Relaxed structures: Bi2SeO6

Films of Bi2SeO6 with (110) faces were cut to different thicknesses. Each has the bulk's composition, and bare surfaces. Indices refer to the conventional cell of the ordered crystal (Ccce). The in-plane lattice was held at the bulk's, and all atoms relaxed.

Bi2SeO6 (Ccce), relaxed in r2SCAN+D3(BJ)-ATM:
{"group": "Ccce", "origin": 2, "cell": {"a": 5.711, "b": 15.188, "c": 5.729}, "sites": [["Bi", "8f", 0, 0.0789, 0.25], ["O", "8h", 0.25, 0, 0.0113], ["O", "16i", 0.1572, 0.1802, 0.9066], ["Se", "4b", 0, 0.25, 0.75]]}

The (110) surface of Bi2SeO6 (Ccce), 5.3 Å film, relaxed in HSE06:
18
Lattice="5.7365 0 0 0 8.1319 0 0 0 18.1171" pbc="T T F"
O 1.679 6.764 6.595
O 4.021 0.021 6.92
Bi 0.062 4.71 7.237
Se 2.938 7.14 7.541
O 1.436 3.205 7.836
O 4.515 3.256 8.029
O 3.667 5.738 8.022
Bi 5.735 1.506 8.67
O 2.242 7.845 8.903
O 0.627 5.408 9.214
Bi 2.87 3.616 9.448
O 4.09 1.866 10.088
O 4.938 7.515 10.095
O 1.432 1.916 10.281
Se 5.667 6.114 10.576
Bi 2.806 0.412 10.88
O 4.584 5.1 11.197
O 1.189 6.489 11.523

The (110) surface of Bi2SeO6 (Ccce), 5.3 Å film, relaxed in PBEsol:
18
Lattice="5.7229 0 0 0 8.1221 0 0 0 18.1171" pbc="T T F"
O 1.685 6.709 6.571
O 4.057 8.116 6.909
Bi 0.051 4.715 7.237
Se 2.943 7.115 7.541
O 1.429 3.187 7.818
O 4.473 3.229 7.992
O 3.674 5.704 8.077
Bi 0.004 1.495 8.66
O 2.193 7.865 8.883
O 0.668 5.372 9.234
Bi 2.858 3.62 9.457
O 4.91 7.534 10.04
O 4.112 1.886 10.126
O 1.432 1.928 10.299
Se 5.642 6.122 10.576
Bi 2.81 0.4 10.88
O 4.527 5.121 11.208
O 1.176 6.528 11.546

The (110) surface of Bi2SeO6 (Ccce), 5.3 Å film, relaxed in r2SCAN:
18
Lattice="5.7464 0 0 0 8.1312 0 0 0 18.1171" pbc="T T F"
O 1.676 6.765 6.607
O 4.029 0.026 6.946
Bi 0.061 4.706 7.213
Se 2.939 7.136 7.564
O 1.446 3.202 7.819
O 4.517 3.251 8.02
O 3.676 5.725 8.044
Bi 0 1.494 8.668
O 2.223 7.841 8.931
O 0.65 5.411 9.186
Bi 2.873 3.627 9.449
O 4.102 1.87 10.097
O 4.943 7.527 10.073
O 1.428 1.919 10.298
Se 5.68 6.116 10.553
Bi 2.812 0.415 10.904
O 4.591 5.095 11.171
O 1.197 6.487 11.51

The (110) surface of Bi2SeO6 (Ccce), 5.3 Å film, relaxed in r2SCAN+D3(BJ)-ATM:
18
Lattice="5.7295 0 0 0 8.1128 0 0 0 18.1171" pbc="T T F"
O 1.662 6.769 6.612
O 4.017 0.039 6.955
Bi 0.057 4.689 7.206
Se 2.927 7.129 7.569
O 1.443 3.189 7.814
O 4.499 3.24 8.016
O 3.662 5.714 8.039
Bi 0.003 1.486 8.667
O 2.215 7.824 8.941
O 0.65 5.398 9.176
Bi 2.862 3.623 9.45
O 4.096 1.87 10.101
O 4.932 7.508 10.078
O 1.422 1.92 10.303
Se 5.667 6.094 10.548
Bi 2.808 0.42 10.912
O 4.577 5.071 11.162
O 1.203 6.453 11.505

The (110) surface of Bi2SeO6 (Ccce), 8.0 Å film, relaxed in HSE06:
27
Lattice="5.7365 0 0 0 8.1319 0 0 0 20.7884" pbc="T T F"
O 1.739 6.493 6.538
O 4.129 7.846 6.58
Bi 0.013 4.801 7.19
Se 2.96 7.13 7.432
O 1.313 3.229 7.841
O 4.457 3.293 8.068
O 3.684 5.785 8.154
O 2.347 0.025 8.563
Bi 5.726 1.61 8.612
O 0.799 5.728 9.117
Bi 2.877 3.71 9.496
O 4.76 7.482 10.038
O 1.149 2.059 10.394
O 4.102 2.059 10.394
Se 5.564 6.125 10.394
O 4.76 4.768 10.751
Bi 2.877 0.408 11.293
O 0.799 6.521 11.672
Bi 5.726 2.507 12.176
O 2.347 4.093 12.225
O 3.684 6.465 12.634
O 4.457 0.824 12.721
O 1.313 0.889 12.947
Se 2.96 5.12 13.357
Bi 0.013 7.449 13.598
O 4.129 4.404 14.208
O 1.739 5.756 14.251

The (110) surface of Bi2SeO6 (Ccce), 8.0 Å film, relaxed in PBEsol:
27
Lattice="5.7229 0 0 0 8.1221 0 0 0 20.7884" pbc="T T F"
O 1.754 6.524 6.542
O 4.195 7.856 6.696
Bi 5.696 4.799 7.206
Se 2.961 7.14 7.493
O 1.292 3.22 7.834
O 4.394 3.255 8.007
O 3.673 5.752 8.225
O 2.323 0.055 8.635
Bi 5.677 1.576 8.621
O 0.839 5.726 9.109
Bi 2.821 3.703 9.491
O 4.761 7.507 10.038
O 1.203 2.056 10.394
O 4.149 2.056 10.394
Se 5.555 6.118 10.394
O 4.761 4.729 10.751
Bi 2.821 0.41 11.297
O 0.839 6.509 11.679
Bi 5.677 2.537 12.167
O 2.323 4.058 12.153
O 3.673 6.483 12.563
O 4.394 0.858 12.781
O 1.292 0.893 12.954
Se 2.961 5.095 13.296
Bi 5.696 7.436 13.582
O 4.195 4.379 14.093
O 1.754 5.712 14.247

The (110) surface of Bi2SeO6 (Ccce), 8.0 Å film, relaxed in r2SCAN:
27
Lattice="5.7464 0 0 0 8.1312 0 0 0 20.7884" pbc="T T F"
O 1.755 6.531 6.548
O 4.187 7.837 6.627
Bi 5.729 4.814 7.192
Se 2.977 7.149 7.461
O 1.295 3.241 7.839
O 4.431 3.287 8.04
O 3.683 5.784 8.203
O 2.373 0.071 8.589
Bi 5.707 1.6 8.614
O 0.819 5.759 9.102
Bi 2.85 3.716 9.496
O 4.785 7.504 10.06
O 1.163 2.059 10.394
O 4.127 2.059 10.394
Se 5.581 6.124 10.394
O 4.785 4.745 10.729
Bi 2.85 0.402 11.293
O 0.819 6.489 11.686
Bi 5.707 2.518 12.175
O 2.373 4.047 12.199
O 3.683 6.465 12.585
O 4.431 0.831 12.748
O 1.295 0.876 12.949
Se 2.977 5.1 13.327
Bi 5.729 7.435 13.596
O 4.187 4.412 14.161
O 1.755 5.717 14.24

The (110) surface of Bi2SeO6 (Ccce), 8.0 Å film, relaxed in r2SCAN+D3(BJ)-ATM:
27
Lattice="5.7295 0 0 0 8.1128 0 0 0 20.7884" pbc="T T F"
O 1.759 6.53 6.548
O 4.198 7.825 6.648
Bi 5.701 4.803 7.198
Se 2.975 7.142 7.47
O 1.284 3.234 7.844
O 4.404 3.275 8.035
O 3.673 5.777 8.219
O 2.37 0.086 8.593
Bi 5.679 1.589 8.616
O 0.822 5.756 9.099
Bi 2.829 3.707 9.499
O 4.777 7.494 10.069
O 1.16 2.054 10.394
O 4.115 2.054 10.394
Se 5.569 6.111 10.394
O 4.777 4.727 10.719
Bi 2.829 0.401 11.29
O 0.822 6.465 11.689
Bi 5.679 2.519 12.172
O 2.37 4.022 12.196
O 3.673 6.444 12.57
O 4.404 0.833 12.753
O 1.284 0.874 12.945
Se 2.975 5.079 13.319
Bi 5.701 7.418 13.59
O 4.198 4.396 14.14
O 1.759 5.691 14.24

The (110) surface of Bi2SeO6 (Ccce), 10.7 Å film, relaxed in HSE06:
36
Lattice="5.7365 0 0 0 8.1319 0 0 0 23.4597" pbc="T T F"
O 1.733 6.669 6.491
O 4.132 7.995 6.71
Bi 0.068 4.781 7.163
Se 2.952 7.181 7.449
O 1.378 3.223 7.849
O 4.514 3.298 8.025
O 3.652 5.756 8.026
Bi 0.017 1.571 8.656
O 2.316 8.114 8.666
O 0.814 5.712 9.017
Bi 2.93 3.761 9.39
O 4.73 7.466 9.889
Se 5.663 6.215 10.341
O 1.266 1.946 10.407
O 4.163 2.072 10.355
O 4.867 4.862 10.773
Bi 2.836 0.508 11.151
O 0.931 6.821 11.46
O 1.937 4.426 12
Bi 0.032 2.607 12.308
O 3.738 6.385 12.686
O 4.441 1.043 13.105
O 1.602 1.169 13.053
Se 2.942 5.031 13.119
O 3.875 3.78 13.571
Bi 5.675 7.485 14.07
O 2.054 5.535 14.443
Bi 2.852 1.544 14.804
O 0.552 3.132 14.794
O 4.952 5.49 15.433
O 4.091 7.948 15.435
O 1.49 8.023 15.611
Se 5.653 4.065 16.011
Bi 2.8 6.465 16.297
O 4.473 3.252 16.75
O 1.135 4.577 16.969

The (110) surface of Bi2SeO6 (Ccce), 10.7 Å film, relaxed in PBEsol:
36
Lattice="5.7229 0 0 0 8.1221 0 0 0 23.4597" pbc="T T F"
O 1.73 6.663 6.514
O 4.191 7.952 6.765
Bi 0.029 4.786 7.199
Se 2.959 7.167 7.494
O 1.361 3.199 7.83
O 4.468 3.24 7.99
O 3.648 5.705 8.087
Bi 0.014 1.535 8.65
O 2.315 0.014 8.709
O 0.869 5.688 9.07
Bi 2.878 3.719 9.407
O 4.713 7.45 9.906
O 1.315 1.986 10.395
O 4.218 2.058 10.39
Se 5.656 6.19 10.394
O 4.856 4.807 10.814
Bi 2.853 0.479 11.208
O 0.924 6.824 11.543
O 1.937 4.409 11.917
Bi 0.008 2.631 12.252
O 3.728 6.426 12.645
O 1.547 1.125 13.065
O 4.366 1.053 13.07
Se 2.929 5.043 13.066
O 3.871 3.783 13.553
Bi 5.706 7.514 14.052
O 1.993 5.545 14.39
Bi 2.847 1.575 14.81
O 0.547 3.097 14.75
O 4.936 5.528 15.372
O 4.116 7.993 15.47
O 1.501 8.034 15.63
Se 5.625 4.066 15.966
Bi 2.832 6.447 16.26
O 4.394 3.28 16.695
O 1.131 4.57 16.946

The (110) surface of Bi2SeO6 (Ccce), 10.7 Å film, relaxed in r2SCAN:
36
Lattice="5.7464 0 0 0 8.1312 0 0 0 23.4597" pbc="T T F"
O 1.74 6.689 6.5
O 4.183 7.967 6.728
Bi 0.041 4.795 7.168
Se 2.968 7.187 7.466
O 1.369 3.227 7.835
O 4.503 3.283 8.011
O 3.653 5.741 8.058
Bi 0.013 1.559 8.647
O 2.34 0.018 8.679
O 0.835 5.724 9.025
Bi 2.907 3.752 9.397
O 4.735 7.466 9.902
O 1.286 1.965 10.397
O 4.197 2.072 10.372
Se 5.678 6.212 10.36
O 4.887 4.842 10.786
Bi 2.854 0.495 11.179
O 0.936 6.826 11.489
O 1.938 4.419 11.971
Bi 0.019 2.619 12.28
O 3.732 6.404 12.673
O 4.423 1.042 13.087
O 1.587 1.149 13.063
Se 2.942 5.033 13.1
O 3.885 3.779 13.558
Bi 5.712 7.494 14.063
O 2.038 5.521 14.435
Bi 2.86 1.555 14.813
O 0.533 3.097 14.781
O 4.967 5.504 15.402
O 4.117 7.962 15.448
O 1.504 8.019 15.625
Se 5.652 4.058 15.994
Bi 2.833 6.45 16.292
O 4.437 3.278 16.732
O 1.133 4.556 16.96

The (110) surface of Bi2SeO6 (Ccce), 10.7 Å film, relaxed in r2SCAN+D3(BJ)-ATM:
36
Lattice="5.7295 0 0 0 8.1128 0 0 0 23.4597" pbc="T T F"
O 1.733 6.7 6.507
O 4.178 7.968 6.759
Bi 0.029 4.779 7.175
Se 2.958 7.181 7.481
O 1.361 3.214 7.837
O 4.478 3.269 8.011
O 3.636 5.731 8.066
O 2.327 0.021 8.7
Bi 0.007 1.545 8.651
O 0.833 5.707 9.03
Bi 2.886 3.735 9.405
O 4.72 7.448 9.907
O 1.288 1.965 10.397
O 4.186 2.065 10.373
Se 5.661 6.194 10.365
O 4.872 4.825 10.793
Bi 2.845 0.489 11.183
O 0.935 6.81 11.493
O 1.929 4.41 11.967
Bi 0.019 2.619 12.277
O 3.723 6.395 12.667
O 4.408 1.042 13.087
O 1.577 1.142 13.063
Se 2.933 5.026 13.095
O 3.875 3.772 13.552
Bi 5.708 7.485 14.054
O 2.032 5.513 14.43
Bi 2.858 1.562 14.809
O 0.538 3.087 14.76
O 4.958 5.489 15.394
O 4.116 7.951 15.449
O 1.504 8.006 15.623
Se 5.637 4.039 15.979
Bi 2.836 6.441 16.285
O 4.416 3.252 16.701
O 1.132 4.519 16.953
